Relaxed structures from a DFT study of Si on Al's site at the antiphase boundary on (110) in IrAl (Pm-3m)

They can include metastable forms and reference structures, such as a clean host or a free molecule. Learned potentials proposed many of the starting structures, and made any amorphous part.

A guest at one site (Al65Ir66Si), relaxed in r2SCAN:
132
Lattice="0 8.4674 0 -8.9811 0 0 -1.4968 0.7234 23.4705" pbc="T T T"
Ir -8.978 1.726 0.928
Ir -5.985 1.727 0.927
Ir -2.991 1.727 0.927
Al -7.481 3.843 0.936
Al -4.487 3.843 0.936
Al -1.494 3.843 0.936
Ir -8.978 5.96 0.928
Ir -5.985 5.961 0.927
Ir -2.991 5.961 0.927
Al -7.481 8.077 0.935
Al -4.487 8.077 0.935
Al -1.494 8.077 0.936
Ir -8.979 3.835 3.038
Ir -5.985 3.835 3.036
Ir -2.991 3.835 3.036
Ir -8.979 8.068 3.038
Ir -5.985 8.069 3.035
Ir -2.991 8.069 3.035
Al -7.482 1.718 3.059
Al -4.488 1.718 3.059
Al -1.494 1.718 3.059
Al -7.482 5.951 3.06
Al -4.488 5.951 3.059
Al -1.494 5.951 3.06
Ir -8.979 1.706 5.147
Ir -5.986 1.707 5.143
Ir -2.991 1.707 5.143
Ir -5.986 5.94 5.144
Ir -2.991 5.94 5.144
Al -7.482 3.822 5.185
Al -4.488 3.823 5.182
Al -1.494 3.822 5.185
Ir -8.979 5.937 5.15
Al -7.483 8.057 5.182
Al -4.488 8.056 5.177
Al -1.494 8.057 5.182
Ir -5.986 3.804 7.246
Ir -2.99 3.804 7.246
Ir -5.984 8.036 7.239
Ir -2.993 8.035 7.239
Al -7.485 1.69 7.326
Al -4.488 1.692 7.31
Al -1.491 1.689 7.326
Ir -8.979 3.792 7.258
Al -7.482 5.922 7.321
Al -4.488 5.922 7.32
Al -1.494 5.922 7.321
Ir -8.979 8.038 7.251
Ir -8.979 1.561 9.412
Ir -5.977 1.581 9.356
Ir -3 1.581 9.356
Ir -8.979 5.817 9.372
Ir -5.985 5.814 9.368
Ir -2.992 5.813 9.368
Al -7.466 7.966 9.431
Al -4.488 7.965 9.443
Al -1.511 7.966 9.431
Al -7.48 3.732 9.456
Al -4.488 3.737 9.453
Al -1.496 3.732 9.456
Si -8.977 0.452 11.619
Al -5.957 0.459 11.644
Al -3.014 0.459 11.643
Al -8.977 4.689 11.649
Ir -4.485 2.61 11.74
Al -5.991 4.684 11.653
Al -2.98 4.683 11.653
Ir -4.486 6.839 11.738
Ir -7.523 6.9 11.744
Ir -1.449 6.899 11.744
Ir -7.514 2.575 11.757
Ir -1.455 2.574 11.757
Al -8.976 2.513 13.814
Al -5.981 2.498 13.782
Al -2.99 2.498 13.782
Ir -7.476 4.625 13.847
Ir -1.495 4.624 13.848
Al -8.977 6.72 13.814
Al -5.984 6.736 13.776
Al -2.987 6.736 13.776
Ir -7.497 8.858 13.838
Ir -1.474 8.858 13.838
Ir -4.486 4.621 13.854
Ir -4.485 8.852 13.858
Al -8.976 4.603 15.921
Al -5.979 4.602 15.918
Al -2.992 4.602 15.918
Al -8.976 8.837 15.919
Al -5.985 8.836 15.915
Al -2.986 8.836 15.915
Ir -7.477 2.485 15.956
Ir -4.486 2.482 15.956
Ir -1.494 2.485 15.956
Ir -7.477 6.72 15.954
Ir -4.486 6.719 15.956
Ir -1.494 6.72 15.954
Al -8.977 2.473 18.044
Al -5.981 2.473 18.044
Al -2.991 2.473 18.045
Al -8.977 6.707 18.043
Al -5.981 6.707 18.044
Al -2.991 6.707 18.044
Ir -7.479 4.59 18.062
Ir -4.486 4.589 18.065
Ir -1.493 4.59 18.063
Ir -7.479 8.823 18.062
Ir -4.486 8.823 18.064
Ir -1.492 8.823 18.063
Ir -7.48 2.464 20.173
Ir -4.486 2.464 20.174
Ir -1.493 2.464 20.173
Al -8.977 4.582 20.165
Al -5.983 4.581 20.166
Al -2.99 4.581 20.166
Ir -7.48 6.698 20.173
Ir -4.486 6.697 20.174
Ir -1.493 6.698 20.173
Al -8.977 8.815 20.165
Al -5.983 8.815 20.165
Al -2.99 8.815 20.165
Al -8.978 2.457 22.286
Al -5.984 2.457 22.286
Al -2.99 2.457 22.287
Ir -7.481 4.574 22.285
Ir -4.487 4.574 22.286
Ir -1.493 4.574 22.286
Al -8.978 6.691 22.286
Al -5.984 6.691 22.286
Al -2.99 6.691 22.287
Ir -7.481 8.808 22.285
Ir -4.487 8.808 22.286
Ir -1.493 8.808 22.285

A guest at one site (Al65Ir66Si), relaxed in r2SCAN:
132
Lattice="0 8.4674 0 -8.9811 0 0 -1.4968 0.7234 23.4705" pbc="T T T"
Ir -8.978 1.729 0.925
Ir -5.984 1.729 0.925
Ir -2.991 1.729 0.925
Al -7.481 3.845 0.935
Al -4.488 3.846 0.935
Al -1.494 3.845 0.935
Ir -8.978 5.963 0.925
Ir -5.985 5.963 0.925
Ir -2.991 5.963 0.926
Al -7.481 8.079 0.935
Al -4.488 8.079 0.935
Al -1.494 8.079 0.935
Ir -8.979 3.839 3.034
Ir -5.985 3.839 3.034
Ir -2.991 3.839 3.034
Ir -8.979 8.073 3.034
Ir -5.985 8.073 3.034
Ir -2.991 8.073 3.034
Al -7.482 1.722 3.058
Al -4.488 1.722 3.058
Al -1.494 1.722 3.058
Al -7.482 5.955 3.058
Al -4.488 5.955 3.057
Al -1.494 5.955 3.058
Ir -8.979 1.711 5.142
Ir -5.985 1.712 5.143
Ir -2.992 1.712 5.143
Ir -8.979 5.945 5.142
Ir -5.985 5.946 5.142
Ir -2.992 5.946 5.142
Al -7.482 3.827 5.181
Al -4.488 3.828 5.182
Al -1.494 3.827 5.181
Al -7.482 8.061 5.18
Al -4.488 8.062 5.181
Al -1.495 8.061 5.18
Ir -8.979 3.808 7.243
Ir -5.986 3.809 7.244
Ir -2.991 3.809 7.244
Ir -8.979 8.042 7.242
Ir -5.985 8.043 7.244
Ir -2.992 8.043 7.244
Al -7.481 1.697 7.318
Al -4.488 1.697 7.321
Al -1.495 1.697 7.318
Al -7.48 5.929 7.316
Al -4.488 5.93 7.321
Al -1.496 5.929 7.315
Ir -8.979 1.583 9.362
Ir -5.986 1.588 9.367
Ir -2.991 1.589 9.367
Al -4.488 3.74 9.448
Ir -8.979 5.819 9.357
Ir -5.988 5.814 9.368
Ir -2.988 5.814 9.368
Al -7.477 7.97 9.442
Al -4.488 7.971 9.45
Al -1.5 7.97 9.442
Al -7.484 3.731 9.456
Al -1.492 3.731 9.456
Al -8.976 0.427 11.62
Al -5.981 0.451 11.649
Al -2.99 0.452 11.648
Al -8.976 4.705 11.633
Ir -4.485 2.607 11.739
Al -5.985 4.68 11.654
Al -2.985 4.68 11.654
Ir -4.485 6.839 11.745
Ir -7.509 2.6 11.793
Ir -1.462 2.6 11.793
Ir -7.476 6.841 11.752
Ir -1.494 6.842 11.752
Si -8.976 2.492 13.755
Al -5.954 2.494 13.789
Al -3.017 2.494 13.789
Al -8.976 6.727 13.785
Al -5.988 6.727 13.785
Al -2.983 6.727 13.785
Ir -7.501 4.584 13.871
Ir -4.485 4.618 13.861
Ir -1.47 4.584 13.871
Ir -4.485 8.844 13.862
Ir -7.506 8.885 13.862
Ir -1.465 8.885 13.862
Ir -7.502 2.48 15.931
Ir -1.469 2.48 15.931
Al -8.976 4.614 15.943
Al -5.982 4.596 15.921
Al -2.989 4.596 15.922
Al -8.976 8.814 15.942
Al -5.984 8.832 15.919
Al -2.987 8.832 15.919
Ir -4.486 2.478 15.963
Ir -7.476 6.715 15.951
Ir -4.486 6.713 15.956
Ir -1.495 6.715 15.951
Al -8.976 2.47 18.043
Al -5.987 2.47 18.04
Al -2.985 2.47 18.04
Al -8.976 6.704 18.045
Al -5.98 6.704 18.043
Al -2.992 6.704 18.043
Ir -7.478 4.584 18.062
Ir -4.486 4.584 18.064
Ir -1.493 4.584 18.062
Ir -7.478 8.822 18.062
Ir -4.486 8.821 18.063
Ir -1.494 8.822 18.062
Ir -7.48 2.463 20.17
Ir -4.486 2.463 20.172
Ir -1.493 2.463 20.171
Al -8.977 4.58 20.167
Al -5.982 4.579 20.167
Al -2.991 4.579 20.167
Ir -7.48 6.696 20.17
Ir -4.486 6.696 20.172
Ir -1.493 6.696 20.17
Al -8.977 8.814 20.166
Al -5.982 8.814 20.167
Al -2.991 8.814 20.167
Al -8.978 2.458 22.285
Al -5.984 2.458 22.285
Al -2.99 2.458 22.285
Ir -7.481 4.575 22.283
Ir -4.487 4.575 22.285
Ir -1.493 4.575 22.283
Al -8.978 6.691 22.285
Al -5.984 6.691 22.286
Al -2.99 6.691 22.286
Ir -7.481 8.808 22.283
Ir -4.487 8.808 22.285
Ir -1.493 8.808 22.283

A guest at one site (Al65Ir66Si), relaxed in r2SCAN:
132
Lattice="0 8.4674 0 -8.9811 0 0 -1.4968 0.7234 23.4705" pbc="T T T"
Ir -8.978 1.73 0.924
Ir -5.984 1.73 0.924
Ir -2.991 1.73 0.925
Al -7.481 3.846 0.934
Al -4.488 3.846 0.935
Al -1.494 3.846 0.935
Ir -8.978 5.963 0.924
Ir -5.984 5.963 0.924
Ir -2.991 5.963 0.925
Al -7.481 8.08 0.934
Al -4.487 8.08 0.934
Al -1.494 8.08 0.934
Ir -8.979 3.841 3.033
Ir -5.985 3.841 3.033
Ir -2.991 3.841 3.033
Ir -8.979 8.075 3.033
Ir -5.985 8.075 3.033
Ir -2.991 8.075 3.033
Al -7.482 1.723 3.057
Al -4.488 1.723 3.057
Al -1.494 1.723 3.057
Al -7.482 5.957 3.057
Al -4.488 5.957 3.057
Al -1.494 5.957 3.058
Ir -8.979 1.714 5.141
Ir -5.985 1.714 5.141
Ir -2.991 1.714 5.141
Ir -8.979 5.948 5.142
Ir -5.985 5.948 5.141
Ir -2.992 5.948 5.141
Al -7.482 3.83 5.18
Al -4.488 3.831 5.18
Al -1.495 3.83 5.18
Al -7.482 8.064 5.18
Al -4.488 8.064 5.18
Al -1.494 8.064 5.18
Ir -8.979 3.812 7.242
Ir -5.985 3.813 7.242
Ir -2.992 3.813 7.242
Ir -8.979 8.046 7.243
Ir -5.985 8.046 7.242
Ir -2.991 8.046 7.242
Al -7.482 1.7 7.316
Al -4.488 1.7 7.317
Al -1.494 1.7 7.317
Al -7.481 5.934 7.318
Al -4.488 5.934 7.319
Al -1.495 5.934 7.318
Ir -8.979 1.586 9.363
Ir -5.986 1.586 9.362
Ir -2.991 1.586 9.362
Al -7.48 3.74 9.447
Al -4.488 3.74 9.449
Al -1.496 3.74 9.447
Ir -8.979 5.82 9.364
Ir -5.986 5.82 9.365
Ir -2.99 5.82 9.365
Al -7.481 7.974 9.447
Al -4.488 7.974 9.447
Al -1.495 7.974 9.447
Al -5.982 0.453 11.648
Al -2.989 0.453 11.648
Al -8.976 4.686 11.648
Al -8.976 0.453 11.65
Ir -7.475 2.606 11.745
Ir -4.485 2.606 11.746
Ir -1.496 2.606 11.745
Al -5.979 4.686 11.652
Al -2.993 4.687 11.652
Ir -7.475 6.849 11.749
Ir -4.485 6.844 11.745
Ir -1.496 6.849 11.75
Al -8.976 2.513 13.764
Al -5.983 2.488 13.786
Al -2.988 2.488 13.786
Al -8.976 6.699 13.766
Al -5.981 6.724 13.786
Al -2.991 6.724 13.786
Ir -7.476 4.611 13.873
Ir -4.485 4.611 13.868
Ir -1.495 4.611 13.873
Ir -7.508 8.841 13.908
Ir -4.486 8.846 13.86
Ir -1.463 8.842 13.908
Al -8.976 4.592 15.923
Al -5.987 4.593 15.923
Al -2.984 4.593 15.923
Si -8.976 8.827 15.906
Al -5.955 8.827 15.925
Al -3.016 8.827 15.925
Ir -7.504 2.443 15.965
Ir -1.468 2.443 15.965
Ir -4.486 2.479 15.962
Ir -7.504 6.741 15.964
Ir -4.486 6.706 15.963
Ir -1.467 6.741 15.964
Al -5.983 2.465 18.044
Al -2.989 2.465 18.044
Al -5.983 6.702 18.045
Al -2.989 6.702 18.045
Ir -7.504 8.817 18.031
Ir -1.468 8.817 18.031
Al -8.977 2.485 18.065
Ir -7.477 4.583 18.058
Ir -4.486 4.583 18.063
Ir -1.495 4.583 18.058
Al -8.977 6.682 18.065
Ir -4.486 8.816 18.07
Ir -7.479 2.458 20.169
Ir -4.486 2.458 20.171
Ir -1.494 2.457 20.169
Al -8.977 4.578 20.169
Al -5.98 4.578 20.167
Al -2.993 4.578 20.167
Ir -7.479 6.697 20.169
Ir -4.486 6.696 20.171
Ir -1.494 6.697 20.169
Al -8.977 8.811 20.165
Al -5.987 8.812 20.164
Al -2.986 8.811 20.164
Al -8.978 2.456 22.286
Al -5.983 2.456 22.287
Al -2.991 2.456 22.287
Ir -7.48 4.574 22.281
Ir -4.487 4.574 22.283
Ir -1.494 4.574 22.281
Al -8.978 6.691 22.286
Al -5.983 6.691 22.287
Al -2.991 6.691 22.287
Ir -7.481 8.807 22.281
Ir -4.487 8.807 22.283
Ir -1.493 8.807 22.281

A guest at one site (Al65Ir66Si), relaxed in r2SCAN:
132
Lattice="0 8.4674 0 -8.9811 0 0 -1.4968 0.7234 23.4705" pbc="T T T"
Ir -8.98 1.727 0.92
Ir -5.983 1.727 0.92
Ir -2.991 1.729 0.922
Al -7.481 3.846 0.937
Al -4.485 3.846 0.934
Al -1.497 3.846 0.934
Ir -8.98 5.967 0.92
Ir -5.983 5.967 0.92
Ir -2.991 5.966 0.922
Al -7.481 8.08 0.933
Al -4.49 8.08 0.933
Al -1.491 8.08 0.933
Ir -8.979 3.842 3.029
Ir -5.985 3.842 3.029
Ir -2.991 3.842 3.031
Ir -8.979 8.076 3.03
Ir -5.985 8.076 3.03
Ir -2.991 8.076 3.031
Al -7.482 1.724 3.057
Al -4.487 1.724 3.058
Al -1.496 1.724 3.058
Al -7.482 5.958 3.057
Al -4.487 5.959 3.058
Al -1.496 5.959 3.058
Ir -8.979 1.716 5.139
Ir -5.985 1.716 5.139
Ir -2.992 1.716 5.14
Ir -8.979 5.95 5.139
Ir -5.985 5.95 5.139
Ir -2.992 5.95 5.14
Al -7.482 3.832 5.179
Al -4.488 3.832 5.18
Al -1.495 3.832 5.18
Al -7.482 8.066 5.179
Al -4.488 8.066 5.18
Al -1.495 8.066 5.18
Ir -8.979 3.814 7.24
Ir -5.986 3.814 7.24
Ir -2.992 3.814 7.241
Ir -8.979 8.048 7.24
Ir -5.986 8.048 7.24
Ir -2.992 8.048 7.241
Al -7.482 1.702 7.317
Al -4.488 1.702 7.317
Al -1.495 1.702 7.317
Al -7.482 5.936 7.317
Al -4.488 5.936 7.317
Al -1.495 5.936 7.317
Ir -8.979 1.585 9.363
Ir -5.986 1.585 9.362
Ir -2.991 1.586 9.363
Al -7.482 3.74 9.449
Al -4.488 3.74 9.448
Al -1.495 3.74 9.449
Ir -8.979 5.819 9.363
Ir -5.986 5.819 9.362
Ir -2.991 5.819 9.362
Al -7.482 7.974 9.448
Al -4.488 7.974 9.448
Al -1.495 7.974 9.449
Al -8.976 0.451 11.653
Al -5.982 0.451 11.652
Al -2.989 0.451 11.652
Ir -7.479 2.607 11.742
Ir -4.485 2.607 11.74
Ir -1.492 2.607 11.742
Al -8.976 4.685 11.652
Al -5.982 4.685 11.652
Al -2.989 4.685 11.652
Ir -7.479 6.84 11.742
Ir -4.485 6.84 11.74
Ir -1.492 6.84 11.742
Al -8.976 2.489 13.784
Al -5.981 2.489 13.784
Al -2.99 2.489 13.784
Al -8.976 6.723 13.784
Al -5.981 6.723 13.783
Al -2.99 6.723 13.783
Ir -7.478 4.611 13.867
Ir -4.485 4.61 13.863
Ir -1.492 4.611 13.867
Ir -7.479 8.844 13.865
Ir -4.485 8.844 13.863
Ir -1.491 8.844 13.865
Al -8.976 4.592 15.92
Al -5.979 4.592 15.922
Al -2.992 4.592 15.923
Al -8.976 8.826 15.923
Al -5.984 8.826 15.922
Al -2.987 8.826 15.922
Ir -7.477 2.471 15.968
Ir -4.485 2.472 15.965
Ir -1.494 2.471 15.968
Ir -7.477 6.712 15.968
Ir -4.485 6.71 15.965
Ir -1.494 6.712 15.968
Al -8.976 2.486 18.027
Al -5.982 2.464 18.046
Al -2.989 2.464 18.046
Al -8.976 6.678 18.027
Al -5.982 6.7 18.046
Al -2.989 6.7 18.046
Ir -7.476 4.582 18.078
Ir -4.486 4.582 18.073
Ir -1.495 4.581 18.078
Ir -7.505 8.814 18.109
Ir -4.486 8.816 18.065
Ir -1.466 8.814 18.109
Ir -7.504 2.426 20.175
Ir -1.468 2.426 20.175
Ir -4.486 2.463 20.175
Al -8.977 4.577 20.168
Al -5.988 4.577 20.168
Al -2.985 4.577 20.168
Ir -7.505 6.727 20.175
Ir -4.486 6.69 20.175
Ir -1.468 6.727 20.175
Si -8.977 8.811 20.164
Al -5.956 8.811 20.168
Al -3.017 8.811 20.168
Ir -7.506 8.807 22.246
Ir -1.468 8.807 22.247
Al -8.978 2.476 22.305
Al -5.984 2.455 22.285
Al -2.99 2.455 22.285
Ir -7.478 4.573 22.276
Ir -4.487 4.573 22.281
Ir -1.496 4.573 22.276
Al -8.978 6.671 22.305
Al -5.984 6.692 22.285
Al -2.99 6.692 22.285
Ir -4.487 8.807 22.289

A guest at one site (Al65Ir66Si), relaxed in r2SCAN:
132
Lattice="0 8.4674 0 -8.9811 0 0 -1.4968 0.7234 23.4705" pbc="T T T"
Ir -8.953 1.731 0.887
Ir -6.01 1.731 0.886
Ir -2.991 1.73 0.929
Al -4.487 3.846 0.933
Al -1.494 3.846 0.933
Ir -8.981 5.964 0.916
Ir -5.982 5.964 0.916
Ir -2.991 5.964 0.921
Al -4.488 8.082 0.933
Al -1.494 8.082 0.933
Al -7.481 3.867 0.953
Al -7.481 8.061 0.953
Ir -8.981 3.839 3.027
Ir -5.984 3.839 3.027
Ir -2.992 3.841 3.029
Ir -8.981 8.079 3.027
Ir -5.983 8.08 3.027
Ir -2.991 8.078 3.029
Al -7.482 1.724 3.055
Al -4.49 1.725 3.055
Al -1.492 1.725 3.055
Al -7.482 5.958 3.059
Al -4.485 5.958 3.056
Al -1.497 5.958 3.056
Ir -8.979 1.716 5.137
Ir -5.986 1.716 5.136
Ir -2.992 1.716 5.138
Ir -8.98 5.95 5.136
Ir -5.985 5.95 5.135
Ir -2.992 5.95 5.138
Al -7.482 3.831 5.18
Al -4.487 3.831 5.181
Al -1.496 3.831 5.181
Al -7.482 8.066 5.18
Al -4.487 8.066 5.181
Al -1.496 8.066 5.181
Ir -8.979 3.814 7.239
Ir -5.986 3.814 7.239
Ir -2.992 3.814 7.24
Ir -8.979 8.047 7.239
Ir -5.986 8.047 7.239
Ir -2.992 8.048 7.24
Al -7.482 1.702 7.316
Al -4.488 1.702 7.317
Al -1.495 1.702 7.316
Al -7.482 5.935 7.316
Al -4.488 5.935 7.317
Al -1.495 5.935 7.317
Ir -8.979 1.584 9.361
Ir -5.986 1.585 9.361
Ir -2.991 1.585 9.362
Al -7.482 3.74 9.449
Al -4.489 3.74 9.449
Al -1.495 3.74 9.449
Ir -8.979 5.818 9.361
Ir -5.986 5.818 9.361
Ir -2.992 5.818 9.362
Al -7.482 7.973 9.449
Al -4.488 7.974 9.449
Al -1.495 7.973 9.449
Al -8.976 0.451 11.653
Al -5.982 0.451 11.652
Al -2.989 0.451 11.652
Ir -7.479 2.606 11.74
Ir -4.486 2.606 11.74
Ir -1.491 2.606 11.74
Al -8.976 4.685 11.653
Al -5.982 4.684 11.652
Al -2.989 4.684 11.653
Ir -7.479 6.84 11.74
Ir -4.485 6.84 11.739
Ir -1.491 6.84 11.74
Al -8.976 2.489 13.785
Al -5.982 2.489 13.785
Al -2.989 2.489 13.785
Al -8.976 6.723 13.785
Al -5.982 6.723 13.784
Al -2.989 6.723 13.784
Ir -7.479 4.611 13.863
Ir -4.485 4.61 13.861
Ir -1.492 4.611 13.863
Ir -7.479 8.844 13.863
Ir -4.485 8.844 13.861
Ir -1.492 8.844 13.863
Al -8.976 4.592 15.921
Al -5.981 4.592 15.921
Al -2.99 4.592 15.921
Al -8.976 8.827 15.921
Al -5.981 8.827 15.921
Al -2.99 8.826 15.921
Ir -7.479 2.475 15.965
Ir -4.485 2.475 15.963
Ir -1.491 2.474 15.965
Ir -7.479 6.708 15.966
Ir -4.485 6.708 15.963
Ir -1.492 6.708 15.966
Al -8.976 2.466 18.047
Al -5.985 2.466 18.047
Al -2.987 2.466 18.047
Al -8.976 6.7 18.043
Al -5.98 6.7 18.046
Al -2.992 6.7 18.046
Ir -7.478 4.579 18.075
Ir -4.486 4.58 18.072
Ir -1.494 4.578 18.075
Ir -7.478 8.819 18.075
Ir -4.486 8.817 18.072
Ir -1.494 8.819 18.075
Al -8.977 4.597 20.148
Al -8.977 8.791 20.149
Ir -7.505 2.46 20.215
Ir -4.486 2.46 20.173
Ir -1.467 2.46 20.215
Al -5.983 4.576 20.168
Al -2.989 4.576 20.168
Ir -7.477 6.694 20.186
Ir -4.486 6.694 20.18
Ir -1.495 6.694 20.186
Al -5.983 8.812 20.168
Al -2.99 8.812 20.168
Si -8.977 2.457 22.286
Al -5.957 2.457 22.286
Al -3.017 2.457 22.286
Ir -7.505 4.539 22.286
Ir -1.469 4.54 22.286
Ir -4.487 4.577 22.286
Al -8.977 6.691 22.286
Al -5.988 6.691 22.286
Al -2.985 6.691 22.286
Ir -7.505 8.842 22.286
Ir -4.487 8.804 22.286
Ir -1.469 8.842 22.286
